Relaxed crystal structures

CoP2 (P21/c), relaxed in r2SCAN+rVV10:
{"group": "P2_1/c", "cell": {"a": 5.508, "b": 5.513, "c": 5.576, "beta": 114.43}, "sites": [["Co", "4e", 0.2279, 0.0017, 0.2121], ["P", "4e", 0.1606, 0.1282, 0.8184], ["P", "4e", 0.3424, 0.6265, 0.1324]]}

Hg5Br2 (C2/c), relaxed in r2SCAN+rVV10:
{"group": "C2/c", "cell": {"a": 16.923, "b": 6.795, "c": 6.869, "beta": 100.35}, "sites": [["Hg", "4e", 0, 0.1449, 0.25], ["Hg", "8f", 0.134, 0.1257, 0.5198], ["Hg", "8f", 0.2251, 0.3897, 0.2219], ["Br", "8f", 0.0956, 0.3657, 0.9301]]}

Hg5Br2 (C2/m), relaxed in r2SCAN+rVV10:
{"group": "C2/m", "cell": {"a": 12.332, "b": 3.924, "c": 8.554, "beta": 108.73}, "sites": [["Hg", "4i", 0.1122, 0, 0.0673], ["Hg", "4i", 0.6556, 0, 0.3814], ["Hg", "2c", 0, 0, 0.5], ["Br", "4i", 0.3383, 0, 0.1868]]}
